Relaxed structures: Al3Co on amorphous SiO2

The learned potential PET-MAD made the oxide and the electrode by melting and quenching. DFT then relaxed the atoms toward forces of 0.1 eV/Å.

A periodic stack of oxide and electrode (Al60Co20O68Si34), relaxed in r2SCAN:
182
Lattice="10.5 0 0 0 10.5 0 0 0 26.2472" pbc="T T T"
Si 5.52 1.252 0.088
Si 2.36 7.48 0.155
O 6.635 7.859 0.219
O 1.884 5.932 0.3
O 4.098 1.931 0.395
Si 5.17 8.604 0.384
O 9.148 8.96 0.372
O 8.429 3.352 0.618
Si 2.902 2.739 1.109
Si 8.022 8.059 1.074
O 6.582 1.553 1.268
O 1.962 8.454 1.397
O 8.758 6.688 1.613
Si 7.944 2.262 1.778
O 1.903 1.781 1.936
O 4.832 8.729 1.956
O 9.04 1.11 2.163
O 3.555 3.808 2.157
O 7.509 8.821 2.397
Si 1.716 9.034 2.912
O 0.136 9.522 2.939
Si 6.011 8.911 3.005
Si 9.078 6.301 3.146
O 7.557 2.944 3.228
Si 9.718 0.3 3.43
Si 1.874 1.386 3.506
O 2.5 10.363 3.477
O 10.305 5.257 3.594
O 5.979 10.345 3.719
Si 3.668 3.795 3.779
O 2.304 7.815 3.83
O 7.724 5.757 3.884
O 5.811 7.687 4.012
O 0.348 1.306 4.07
O 9.702 7.438 4.199
O 2.703 2.562 4.292
O 5.17 3.426 4.252
O 3.338 5.295 4.324
O 8.55 10.408 4.527
Si 6.661 2.939 4.581
Si 2.853 6.739 4.915
Si 10.455 6.185 4.998
Si 6.977 10.495 4.999
O 6.717 1.543 5.423
Si 7.732 5.564 5.508
Si 5.705 7.776 5.611
O 7.27 3.987 5.737
O 1.412 6.359 5.666
O 4.088 7.4 5.82
O 9.279 5.697 6.043
O 6.401 9.262 5.981
O 6.67 6.588 6.19
Al 2.824 1.794 7.82
Al 7.551 3.151 7.772
Al 9.857 2.529 8.528
Al 3.586 4.17 8.576
Al 1.257 5.61 8.725
Al 1.708 8.524 8.81
Al 5.408 2.117 8.855
Al 4.002 6.768 8.922
Al 3.926 10.12 8.978
Al 8.564 5.253 9.117
Co 1.504 3.209 9.332
Al 6.038 4.638 9.545
Al 1.235 0.711 9.581
Al 6.724 9.819 9.639
Al 9.246 10.222 9.671
Al 10.117 7.32 9.995
Al 6.938 7.163 10.342
Co 4.906 8.4 10.394
Al 7.571 2.275 10.594
Co 5.19 0.701 10.742
Al 3.228 2.196 10.719
Al 10.265 4.171 10.769
Co 10.008 1.857 10.895
Co 0.682 9.284 10.925
Al 2.482 4.765 10.963
Al 2.58 7.434 11.05
Co 5.369 3.23 11.367
Co 8.775 6.02 11.432
Al 4.784 6.065 11.639
Al 3.37 9.921 11.638
Al 8.889 8.336 12.203
Al 8.806 0.466 12.293
Al 1.141 0.723 12.341
Al 5.99 9.439 12.349
Co 1.452 3.221 12.411
Al 7.004 4.602 12.369
Al 0.398 6.101 12.472
Co 6.693 7.16 12.765
Co 3.542 1.502 12.917
Al 6.069 1.492 12.886
Al 9.711 3.068 13.1
Co 2.627 5.902 13.06
Co 4.138 8.02 13.065
Al 1.662 8.43 13.126
Al 3.692 3.819 13.214
Co 10.273 9.631 13.589
Al 8.656 6.182 13.787
Co 7.596 10.06 14.053
Al 5.195 5.906 14.195
Co 5.809 3.441 14.296
Al 3.672 10.043 14.342
Al 1.611 1.79 14.609
Al 1.336 4.599 14.631
Co 0.507 7.055 14.74
Al 6.075 8.381 14.845
Al 9.468 0.806 14.973
Al 2.943 7.193 15.029
Al 7.983 3.826 15.087
Al 8.977 8.414 15.209
Al 4.183 2.101 15.317
Al 6.793 1.446 15.358
Co 10.176 3.045 15.466
Al 1.102 9.528 15.512
Co 3.629 4.806 15.66
Co 7.176 6.114 15.711
Al 9.752 5.584 16.075
Co 2.788 0.539 16.436
Al 5.731 4.241 16.542
Al 4.897 6.889 16.833
Al 7.649 10.033 16.946
Al 4.978 10.145 16.866
Al 2.423 3.087 16.957
Al 0.587 1.219 17.186
Al 2.006 5.805 17.162
Al 8.6 2.1 17.303
Al 0.228 7.757 17.368
Al 2.8 8.728 17.372
Al 7.975 7.452 17.586
Al 0.049 3.82 17.911
Al 7.973 4.789 17.882
O 3.407 9.663 20.118
O 3.456 2.04 20.254
O 4.738 4.533 20.26
O 7.954 0.401 20.374
O 5.112 7.288 20.416
O 10.066 9.103 20.529
O 5.927 2.257 20.822
Si 4.626 8.806 20.832
Si 3.052 0.599 20.883
O 5.709 10.033 20.887
O 1.444 0.568 21.04
Si 4.517 3.066 20.963
Si 6.619 0.859 21.191
Si 5.033 5.839 21.217
Si 8.714 9.745 21.223
Si 0.486 9.929 21.636
O 7.648 8.702 21.886
O 6.335 5.375 22.154
O 3.758 5.908 22.238
O 4.084 8.531 22.342
O 9.644 0.036 22.359
O 3.816 0.588 22.353
O 3.984 3.365 22.492
O 7.17 1.091 22.716
O 1.293 9.014 22.689
Si 4.228 9.818 23.304
Si 3.695 4.731 23.359
Si 7.055 8.592 23.413
O 5.813 9.651 23.741
Si 6.405 5.59 23.807
O 6.402 7.199 23.828
O 2.272 4.798 24.138
Si 7.533 1.581 24.207
O 8.542 2.848 24.217
O 8.443 8.722 24.225
Si 1.547 9.257 24.268
O 4.989 4.969 24.356
O 3.056 9.876 24.444
O 7.64 5.099 24.781
O 0.289 10.089 24.884
O 6.117 1.877 24.96
O 1.548 7.867 25.059
O 8.312 0.548 25.191
Si 9.233 9.735 25.197
Si 8.746 3.997 25.35
O 10.284 4.598 25.343
Si 1.421 4.718 25.538
O 3.959 7.693 26.061
O 1.955 3.381 26.242
O 5.294 10.153 26.187

A periodic stack of oxide and electrode (Al60Co20O68Si34), relaxed in r2SCAN:
182
Lattice="10.5 0 0 0 10.5 0 0 0 27.2346" pbc="T T T"
O 3.749 0.565 0.013
O 2.58 4.109 0.673
O 5.268 9.099 0.911
O 9.967 8.085 1.138
Si 6.668 8.327 1.058
Si 0.456 6.814 1.301
Si 4.231 10.264 1.304
O 7.791 9.419 1.438
O 10.114 5.459 1.623
O 2.948 9.471 1.917
O 10.029 0.13 2.012
O 1.647 1.867 1.973
Si 2.384 3.337 2.095
Si 9.254 9.21 2.078
O 6.518 7.187 2.238
O 4.922 0.864 2.282
O 9.848 2.846 2.486
O 1.429 7.317 2.513
Si 0.21 1.451 2.653
Si 10.335 4.374 2.804
O 3.773 3.109 2.883
O 3.949 7.164 2.876
Si 2.704 8.214 2.912
O 1.439 4.252 3.05
Si 5.428 7.534 3.378
Si 4.52 1.819 3.513
O 9.026 8.647 3.598
O 5.556 9.168 3.703
O 9.637 5.084 4.048
O 0.444 1.008 4.211
O 5.79 2.441 4.348
O 2.587 8.889 4.385
O 3.618 0.95 4.534
O 8.474 2.477 4.709
O 5.672 7.186 4.974
Si 7.007 3.116 5.106
O 7.229 4.738 5.065
Si 8.791 8.541 5.204
Si 5.792 8.822 5.303
Si 3.168 10.098 5.315
Si 8.756 5.346 5.354
Si 0.347 0.373 5.703
O 8.827 6.949 5.661
O 7.331 9.129 5.72
O 9.932 9.525 5.831
O 4.532 9.521 6.081
O 1.865 0.035 6.206
Si 9.055 2.695 6.243
O 9.416 4.281 6.459
O 10.144 1.581 6.604
O 7.393 2.646 6.736
Al 4.888 4.875 8.118
Al 3.906 2.454 8.209
Al 6.502 2.575 8.42
Al 7.378 0.288 9.448
Al 10.098 0.248 9.747
Al 1.819 1.796 9.704
Al 2.559 4.479 9.669
Al 5.918 7.797 9.711
Al 6.934 5.334 9.93
Al 2.198 7.118 9.882
Co 4.369 6.057 10.051
Al 4.439 0.567 10.187
Al 4.974 3.616 10.529
Al 1.996 9.684 10.459
Al 8.035 3.077 10.601
Al 0.3 5.419 10.924
Co 6.259 9.561 11.203
Al 7.877 7.431 11.546
Al 4.08 8.139 11.483
Al 0.058 8.258 11.535
Al 10.279 2.118 11.618
Co 1.704 3.373 11.607
Al 6.409 1.38 11.831
Al 8.484 10.125 11.837
Al 3.257 4.986 12.204
Al 5.583 5.928 12.234
Al 2.24 1.114 12.273
Co 4.218 2.341 12.318
Co 0.309 10.385 12.3
Co 6.459 3.668 12.415
Co 9.771 6.565 12.864
Al 4.507 10.454 12.871
Co 2.435 9.177 12.959
Al 1.613 6.942 13.052
Al 7.954 5.272 13.189
Al 0.269 4.41 13.286
Al 8.364 2.639 13.474
Al 5.924 8.275 13.489
Co 3.861 6.957 13.616
Co 7 10.385 13.719
Co 0.405 2.165 14.028
Al 2.674 2.953 14.02
Co 4.686 4.316 14.08
Al 9.391 0.227 14.161
Al 5.634 1.912 14.268
Co 0.263 8.629 14.334
Al 8.444 8.154 14.354
Al 1.688 0.166 14.704
Co 4.4 9.448 14.969
Al 2.768 5.465 15.113
Al 0.043 6.374 15.117
Co 9.083 4.443 15.15
Al 2.467 8.17 15.244
Al 6.741 3.926 15.279
Al 5.283 6.289 15.366
Co 7.928 1.737 15.537
Al 0.77 3.795 15.81
Co 6.578 8.111 15.845
Al 6.403 10.462 16.027
Al 4.129 3.441 16.21
Co 8.737 9.798 16.22
Al 4.001 0.8 16.437
Al 7.871 6.178 16.412
Al 10.209 1.2 16.457
Co 1.951 1.919 16.773
Al 10.452 8.406 16.903
Co 5.925 2.134 17.338
Al 8.364 3.425 17.29
Al 4.511 8.774 17.26
Al 1.943 10.148 17.584
Al 10.184 5.598 17.671
Al 2.456 4.728 17.825
Al 8.017 0.874 17.898
Al 2.312 7.329 17.858
Al 7.611 8.701 17.968
Al 5.832 4.333 18.051
Al 5.88 6.834 18.183
Al 0.364 3.041 18.325
Al 3.666 2.378 18.625
Al 5.693 0.201 18.898
O 0.13 3.253 20.176
O 5.678 10.345 20.604
O 8.251 4.623 20.799
O 5.804 6.027 21.008
Si 3.567 2.475 21.156
Si 9.79 4.352 21.169
O 10.482 8.46 21.171
O 0.215 0.769 21.27
O 0.029 5.766 21.49
Si 0.546 2.316 21.58
O 4.452 3.79 21.575
Si 7.309 5.711 21.591
O 8.257 7.004 21.792
O 2.065 2.657 21.868
Si 9.873 7.176 21.981
Si 0.187 9.838 22.046
Si 5.133 0.039 22.071
O 4.138 1.308 22.14
Si 5.133 5.069 22.218
O 10.007 3.288 22.398
O 4.228 9.267 22.598
O 6.651 4.915 22.89
O 1.574 9.691 22.855
O 9.336 9.869 22.971
O 6.325 0.314 23.171
O 4.086 5.731 23.225
O 10.099 7.511 23.584
Si 2.945 9.229 23.586
O 2.771 7.737 24.199
Si 9.199 8.758 24.173
O 0.075 1.666 24.352
O 7.753 8.088 24.427
Si 3.818 6.562 24.577
Si 6.403 0.598 24.757
O 3.213 10.205 24.833
O 5.231 7.224 25.035
O 7.906 1.154 25.155
O 5.134 1.529 25.225
Si 9.503 0.857 25.372
Si 6.495 8.133 25.448
O 9.667 9.711 25.429
O 2.453 2.044 25.609
Si 0.876 2.401 25.634
O 6.129 9.704 25.557
Si 3.664 0.972 25.701
O 3.182 5.548 25.684
O 0.922 4.02 25.884
O 10.285 1.615 26.644
Si 1.996 5.007 26.658
O 6.997 7.603 26.897
O 1.299 6.38 27.217

A periodic stack of oxide and electrode (Al60Co20O68Si34), relaxed in r2SCAN:
182
Lattice="10.5 0 0 0 10.5 0 0 0 27.5014" pbc="T T T"
Si 0.689 6.486 0.12
O 1.849 5.35 0.196
Si 4.241 2.523 0.809
O 4.137 4.154 0.761
O 6.705 8.12 0.835
O 1.738 10.194 1.081
Si 1.53 1.297 1.359
O 5.603 1.983 1.472
O 10.402 6.78 1.484
O 2.982 1.951 1.669
O 7.342 10.495 1.978
Si 7.124 8.879 2.211
Si 6.556 1.302 2.584
O 0.461 1.543 2.553
O 8.512 8.203 2.758
Si 9.759 7.151 2.916
O 7.446 2.493 3.236
O 5.836 8.731 3.231
O 9.235 5.73 3.482
O 5.733 0.715 3.841
O 0.417 7.666 3.955
Si 0.219 1.999 4.109
O 0.324 3.625 4.174
Si 5.154 9.782 4.288
O 3.529 10.071 4.388
Si 9.812 4.808 4.68
O 9.249 1.652 4.794
Si 7.89 2.648 4.809
O 1.432 1.265 4.905
O 2.553 6.262 4.914
O 8.496 4.08 5.271
Si 1.126 6.992 5.289
Si 2.886 0.737 5.365
O 4.573 4.447 5.523
O 3.949 1.93 5.566
O 0.086 5.784 5.72
O 6.556 2.525 5.755
O 5.594 9.341 5.79
Si 3.676 5.731 5.983
Si 5.017 3.01 6.23
O 4.727 6.971 6.176
O 1.357 8.07 6.456
O 2.688 0.085 6.866
Si 4.989 8.367 6.968
O 2.874 5.396 7.338
Al 1.982 9.089 7.716
Al 3.75 0.49 8.392
Al 4.466 3.01 8.774
Co 4.54 8.896 8.92
Al 2.59 5.168 9.006
Al 9.917 9.879 9.308
Al 8.587 7.441 9.366
Al 6.734 9.648 9.476
Al 5.826 6.991 9.572
Al 6.699 2.178 9.833
Al 7.53 4.901 9.752
Al 9.274 2.774 9.88
Al 10.173 5.349 9.992
Al 2.983 7.653 9.994
Co 1.802 9.869 9.992
Al 2.134 1.745 10.069
Co 8.323 0.676 10.533
Al 0.58 8.042 10.973
Al 3.97 10.077 10.976
Co 1.738 5.894 11.051
Al 3.207 3.898 11.193
Al 10.475 0.649 11.546
Co 5.598 8.372 11.564
Al 0.618 3.504 11.749
Al 8.531 9.027 11.652
Al 5.982 4.067 11.816
Al 6.472 0.286 11.934
Al 4.274 6.297 11.893
Al 7.258 6.662 12.126
Co 8.299 4.53 12.216
Co 2.734 8.404 12.253
Al 8.439 2.24 12.468
Al 10.017 6.177 12.612
Al 4.376 2.06 12.875
Al 2.194 0.324 12.978
Co 4.538 10.313 13.24
Co 4.182 4.326 13.341
Co 8.413 0.172 13.439
Al 2.153 5.643 13.449
Co 0.312 1.805 13.664
Al 4.479 8.036 13.722
Al 6.883 8.814 13.721
Al 1.093 8.008 13.803
Co 9.235 8.124 13.875
Al 9.879 4.017 14.064
Al 2.24 3.091 14.306
Al 6.926 3.966 14.272
Al 6.363 0.989 14.494
Al 10.345 10.091 14.512
Al 4.943 5.867 14.932
Co 0.281 6.091 14.934
Al 8.237 6.228 14.865
Co 3.767 1.191 15.209
Al 2.978 9.523 15.194
Al 9.074 1.703 15.488
Al 4.696 3.368 15.538
Co 5.37 9.339 15.589
Al 1.388 1.182 15.84
Co 2.71 5.007 15.798
Al 7.924 9.801 15.895
Co 0.421 3.408 16.101
Co 6.848 2.518 16.309
Al 2.12 7.182 16.329
Al 9.909 7.937 16.321
Co 6.606 5.223 16.496
Al 8.636 3.973 16.704
Al 6.371 7.548 16.663
Al 5.397 0.788 16.92
Al 0.343 5.42 17.236
Al 2.631 3.243 17.28
Al 4.281 5.751 17.483
Al 4.064 8.701 17.612
Al 1.266 9.439 17.577
Co 9.644 0.01 17.694
Al 8.279 6.26 17.945
Al 3.084 0.794 17.956
Al 0.187 2.153 18.035
Al 7.789 1.408 18.12
Al 5.747 3.561 18.054
Al 8.284 8.789 18.409
O 7.092 1.804 19.734
Si 10.017 0.358 19.824
O 0.175 2.311 19.909
O 1.09 7.417 20.646
O 0.795 10.1 20.554
O 1.38 4.617 20.809
O 8.938 0.593 21.049
Si 7.358 1.019 21.121
Si 0.536 3.24 21.216
O 6.436 10.156 21.212
Si 1.445 6.092 21.542
Si 0.86 8.803 21.52
O 9.743 3.783 22.086
O 2.895 6.41 22.232
O 1.357 2.304 22.27
O 9.93 8.726 22.257
O 4.764 8.35 22.391
O 7.037 1.85 22.501
O 2.131 8.886 22.54
Si 6.023 9.353 22.575
O 0.262 6.108 22.659
Si 3.32 7.832 22.942
O 7.354 8.524 23.037
Si 10.134 4.782 23.337
Si 8.905 8.771 23.488
O 5.592 0.011 23.648
Si 6.272 1.48 23.9
Si 1.365 2.579 23.88
O 0.924 4.126 24.087
O 8.977 10.217 24.204
O 5.255 2.655 24.354
O 8.93 5.143 24.352
O 2.785 2.175 24.485
O 3.391 7.651 24.551
O 9.365 7.683 24.581
O 0.283 1.781 24.756
O 7.219 1.312 25.202
Si 3.985 2.802 25.351
Si 9.017 6.37 25.44
Si 8.295 0.188 25.602
O 3.551 4.317 25.745
O 5.643 8.154 25.811
Si 4.085 7.862 26.003
O 1.189 10.233 26.037
Si 0.362 1.112 26.216
O 7.694 6.682 26.313
O 7.779 9.383 26.37
O 10.193 5.989 26.46
O 9.335 0.847 26.633
Si 6.952 8.066 26.739
O 4.199 2.008 26.757
O 3.472 9.147 26.781
O 4.003 6.553 26.951
Si 3.368 5.093 27.173
O 1.298 7.907 27.199
Si 1.926 9.375 27.188
O 1.019 1.951 27.445

A periodic stack of oxide and electrode (Al60Co20O68Si34), relaxed in r2SCAN:
182
Lattice="10.5 0 0 0 10.5 0 0 0 26.5412" pbc="T T T"
Si 7.358 4.061 0.126
O 3.418 8.746 0.06
O 6.047 5 0.151
O 10.497 2.829 0.634
Si 4.552 5.386 0.629
O 8.684 4.807 0.683
O 8.007 8.816 0.876
O 2.562 2.178 0.993
O 7.159 2.786 1.1
O 0.704 5.285 1.286
Si 10.013 4.188 1.362
O 4.516 6.789 1.446
Si 3.469 8.02 1.526
O 4.026 4.256 1.643
O 1.995 7.498 1.926
O 4.947 1.799 1.976
Si 3.638 2.748 2.039
O 9.856 7.35 2.194
Si 8.955 8.685 2.169
O 9.96 9.948 2.233
Si 0.764 6.551 2.3
Si 6.417 2.282 2.44
O 3.934 9.051 2.672
O 9.748 3.94 2.954
O 7.31 1.114 3.13
O 0.91 1.383 3.223
O 3.064 2.776 3.549
O 7.99 8.777 3.478
Si 0.073 0.059 3.587
O 6.205 3.448 3.581
O 0.876 5.871 3.781
O 7.324 6.252 3.809
Si 4.339 9.242 4.221
Si 1.808 2.159 4.343
Si 0.02 4.562 4.25
Si 7.114 7.783 4.365
O 0.943 9.488 4.408
O 4.769 0.279 4.455
O 5.598 8.24 4.549
O 9.417 0.46 4.637
Si 7.952 1.043 4.634
O 0.943 3.42 4.929
O 7.986 2.558 5.216
Si 6.544 3.312 5.173
O 9.388 5.101 5.294
Si 7.919 5.729 5.253
O 3.179 8.954 5.313
O 2.194 1.05 5.46
O 6.999 0.215 5.658
Si 1.864 9.911 5.738
O 7.876 7.317 5.837
Si 5.442 0.734 5.872
O 5.459 2.373 5.922
O 6.795 4.749 5.879
O 4.769 0.049 7.12
Al 4.154 6.773 7.316
Al 8.892 8.01 7.66
Al 10.072 1.816 7.841
Al 0.838 6.92 7.91
Al 0.639 9.694 7.999
Al 0.699 4.137 8.248
Al 4.736 9.226 8.273
Al 8.217 0.053 8.487
Co 2.656 5.511 8.474
Al 3.299 3.36 9.001
Al 6.89 7.205 9.223
Al 5.1 5.214 9.408
Al 9.261 5.99 9.552
Al 3.159 7.444 9.641
Al 3.837 1.094 9.941
Al 8.984 3.08 9.941
Al 0.317 0.913 10.206
Co 7.306 4.774 10.151
Al 6.306 9.857 10.234
Al 6.144 2.67 10.39
Al 1.212 5.949 10.42
Al 9.117 8.896 10.424
Co 3.95 9.405 10.544
Al 1.492 9.155 10.838
Al 1.467 3.312 11.01
Co 3.395 5.163 10.989
Al 5.035 7.457 11.472
Al 8.096 0.725 11.61
Co 9.926 4.648 11.65
Co 10.273 7.335 11.739
Co 2.223 1.072 11.752
Co 5.327 0.926 11.934
Al 8.082 6.252 11.928
Al 3.863 3.044 12.022
Al 5.734 5.077 12.144
Co 2.65 7.374 12.054
Co 10.242 10.21 12.243
Al 7.846 3.418 12.368
Al 10.264 2.26 12.671
Al 1.546 5.203 12.784
Al 3.412 9.75 12.794
Al 6.091 9.401 12.946
Al 8.638 8.55 13.136
Co 6.497 7.202 13.397
Al 0.947 8.479 13.422
Co 5.731 3.253 13.613
Co 3.682 5.011 13.571
Co 1.982 2.819 13.748
Al 9.946 6.113 13.907
Al 4.089 7.399 13.941
Al 1.385 0.532 14.009
Al 6.65 1.135 14.039
Al 4.024 1.607 14.126
Co 7.87 4.967 14.156
Al 9.148 0.353 14.379
Co 1.84 6.728 14.616
Co 8.347 2.617 14.673
Al 5.668 5.412 14.833
Co 7.37 9.302 15.051
Al 0.077 2.627 15.228
Al 1.846 4.54 15.367
Al 7.736 6.933 15.462
Al 5.011 9.867 15.511
Co 4.112 3.664 15.676
Al 2.475 8.844 15.658
Al 6.535 3.303 15.945
Co 5.445 7.622 15.866
Al 2.413 2.118 16.226
Al 9.074 4.666 16.221
Al 3.656 6.062 16.304
Al 9.384 8.938 16.355
Al 7.362 0.627 16.615
Al 0.647 6.831 16.575
Al 0.461 0.434 16.919
Al 4.827 1.642 16.928
Al 9.078 2.367 17.371
Al 6.962 8.442 17.481
Al 4.272 8.287 17.783
Al 2.892 10.445 17.808
Al 8.991 6.797 17.919
O 4.853 3.92 19.46
O 2.524 2.255 20.396
O 7.403 3.108 20.414
O 10.239 3.274 20.535
Si 3.641 3.501 20.534
Si 6.007 3.939 20.685
O 2.352 4.54 20.773
Si 1.317 3.252 21.02
Si 8.812 2.657 21.15
O 6.426 5.445 21.14
O 9.041 1.047 21.161
O 8.52 7.058 21.311
O 10.458 9.216 21.259
O 4.827 3.339 21.708
Si 9.543 8.08 22.041
Si 7.273 6.388 22.145
Si 9.684 10.426 22.12
O 1.178 2.934 22.602
O 8.536 3.059 22.685
O 6.416 7.599 22.805
O 8.663 9.299 22.759
O 10.391 7.205 23.11
O 10.48 0.583 23.381
O 7.874 5.507 23.36
O 2.155 5.074 23.631
Si 1.13 3.859 23.914
Si 8.553 4.136 23.881
Si 6.048 8.418 24.148
O 4.7 9.39 24.099
O 10.114 4.345 24.238
O 3.005 7.446 24.248
Si 0.121 7.565 24.681
O 0.847 9.011 24.745
Si 2.466 6.061 24.857
O 7.149 9.276 24.909
Si 0.202 10.477 24.887
O 7.7 3.605 25.145
Si 3.993 8.34 25.144
O 1.738 3.202 25.242
O 5.376 7.433 25.285
O 9.19 7.69 25.416
O 1.013 6.48 25.464
O 9.305 10.351 25.685
O 1.168 0.822 25.827
Si 8.395 9.034 25.864
O 3.478 5.47 25.954
Si 1.357 2.267 26.493

A periodic stack of oxide and electrode (Al60Co20O68Si34), relaxed in r2SCAN:
182
Lattice="10.5 0 0 0 10.5 0 0 0 26.9296" pbc="T T T"
Si 0.826 6.157 0.095
O 1.48 1.888 0.319
Si 0.523 3.212 0.559
O 4.727 8.119 0.562
O 7.641 9.665 0.561
O 1.013 4.722 0.846
O 1.025 9.823 0.827
O 0.363 7.287 1.174
Si 5.744 5.169 1.298
O 4.252 5.774 1.519
O 7.003 6.257 1.479
O 10.018 2.903 1.803
Si 4.058 7.377 1.826
Si 1.093 8.574 1.87
O 6.414 0.762 2.099
O 2.597 8.01 2.111
Si 7.611 10.115 2.091
O 9.06 0.241 2.507
O 6.314 4.315 2.609
Si 7.453 5.512 2.897
O 8.973 4.995 3.012
O 4.924 7.614 3.135
O 7.31 8.882 3.123
Si 9.791 3.615 3.256
O 0.417 9.125 3.263
Si 5.742 1.026 3.538
Si 10.149 0.014 3.718
O 0.801 1.138 4.028
O 4.499 1.96 3.993
O 0.731 3.742 4.011
Si 6.27 7.899 3.954
O 5.244 10.063 4.021
O 7.12 6.507 4.121
O 8.926 2.738 4.296
O 6.913 1.402 4.529
Si 1.041 2.462 5.005
O 9.214 0.181 5.07
Si 8.332 1.562 5.244
Si 3.945 1.716 5.533
O 2.568 2.507 5.539
O 5.705 8.215 5.486
Si 5.171 9.747 5.625
O 3.782 0.106 5.92
O 0.161 2.54 6.351
O 5.022 2.287 6.677
O 6.198 10.388 6.687
O 7.836 1.884 6.769
Si 6.343 1.39 7.365
Al 0.381 6.84 7.833
Al 0.409 3.353 7.907
Al 8.852 5.209 8.243
Al 2.439 5.418 8.423
Al 4.576 3.692 8.582
Al 0.566 9.333 8.705
Al 4.813 6.443 9.146
Co 6.645 4.842 9.15
Al 7.278 7.093 9.201
Al 1.477 1.151 9.366
Al 8.182 3.05 9.412
Co 2.187 3.361 9.501
Al 6.167 1.032 9.799
Al 9.658 7.614 10.146
Al 3.015 9.396 10.085
Al 0.352 4.899 10.314
Al 9.098 10.272 10.409
Al 5.683 8.535 10.472
Al 3.838 2.019 10.575
Al 1.595 7.218 10.713
Al 3.65 4.93 10.932
Al 6.133 3.672 11.099
Al 8.174 5.454 11.1
Al 10.116 2.297 11.239
Co 7.869 1.697 11.309
Co 3.771 7.38 11.258
Co 4.662 10.47 11.342
Co 7.86 7.863 11.553
Co 5.851 5.94 11.737
Al 1.086 0.11 11.896
Al 1.912 3.157 11.927
Al 6.97 10.055 12.125
Co 10.199 6.46 12.173
Co 1.889 5.408 12.407
Al 5.791 1.742 12.705
Al 3.349 9.159 12.816
Co 4.278 3.634 12.911
Al 8.186 3.264 13.046
Al 9.82 8.658 13.005
Al 9.141 0.639 13.155
Al 5.776 7.884 13.161
Al 3.194 1.24 13.264
Al 3.873 6.031 13.439
Co 0.696 1.946 13.597
Al 8.242 6.557 13.618
Al 1.498 7.391 13.596
Al 10.494 4.56 13.682
Al 6.181 4.788 14.003
Co 5.21 10.354 13.96
Co 7.732 8.988 14.072
Co 1.403 9.885 14.1
Al 2.384 3.697 14.418
Co 3.438 8.082 14.906
Co 8.431 4.48 15.051
Al 7.238 0.508 15.218
Al 4.948 2.169 15.243
Al 9.353 2.318 15.253
Co 9.765 10.45 15.336
Al 3.397 10.328 15.514
Al 5.89 8.842 15.695
Co 4.232 4.362 15.771
Al 4.984 6.524 15.777
Al 1.165 1.299 15.908
Co 7.413 6.687 15.865
Co 0.497 3.854 16.023
Al 2.227 5.958 16.034
Al 9.912 6.087 16.073
Al 1.095 8.588 16.077
Al 8.689 8.572 16.264
Al 6.534 4.568 16.634
Al 2.508 3.281 17.114
Al 9.026 3.723 17.433
Al 3.581 8.331 17.431
Al 8.984 0.601 17.451
Al 6.792 1.969 17.461
Al 4.147 0.842 17.818
Al 6.469 7.322 17.951
Al 4.026 5.759 18.144
Al 6.521 9.891 18.163
Al 4.783 3.372 18.298
O 9.066 4.295 19.354
O 1.014 2.906 19.936
O 0.919 5.683 19.861
Si 0.141 4.266 20.07
O 2.152 0.501 20.932
Si 8.401 4.652 20.965
O 2.164 8.146 20.968
O 8.347 6.261 21.085
Si 1.597 6.581 21.102
Si 1.252 1.864 21.197
O 9.243 8.712 21.253
O 10.253 1.141 21.363
O 9.861 4.178 21.544
O 7.085 3.946 21.569
O 2.717 5.521 21.631
Si 2.033 9.586 21.793
Si 9.717 10.162 21.912
Si 9.301 7.245 21.992
O 0.337 6.747 22.086
O 2.005 2.915 22.285
O 4.526 3.708 22.475
Si 2.978 4.24 22.624
O 0.599 9.639 22.597
O 8.337 0 22.654
Si 6.099 3.434 22.811
O 3.056 9.774 23.028
O 6.461 1.858 23.069
O 8.814 7.045 23.521
Si 7.724 1.047 23.698
O 8.932 2.083 24.067
O 2.727 4.994 24.081
O 6.437 4.211 24.176
O 2.134 7.764 24.309
Si 2.59 9.341 24.532
Si 2.867 6.411 24.902
O 7.413 0.21 25.051
O 4.434 6.798 25.102
Si 8.971 6.847 25.128
O 1.549 10.37 25.272
O 3.923 9.38 25.429
O 6.38 8.418 25.494
O 7.875 5.755 25.622
Si 9.188 2.304 25.652
Si 7.019 4.384 25.677
O 10.355 6.248 25.727
O 8.889 8.387 25.656
Si 4.867 8.157 25.895
Si 7.616 9.347 25.931
O 10.32 3.381 26.022
O 7.812 3.03 26.154
O 9.796 0.898 26.287
O 2.31 6.355 26.418
Si 0.863 0.475 26.638
O 5.818 4.508 26.76
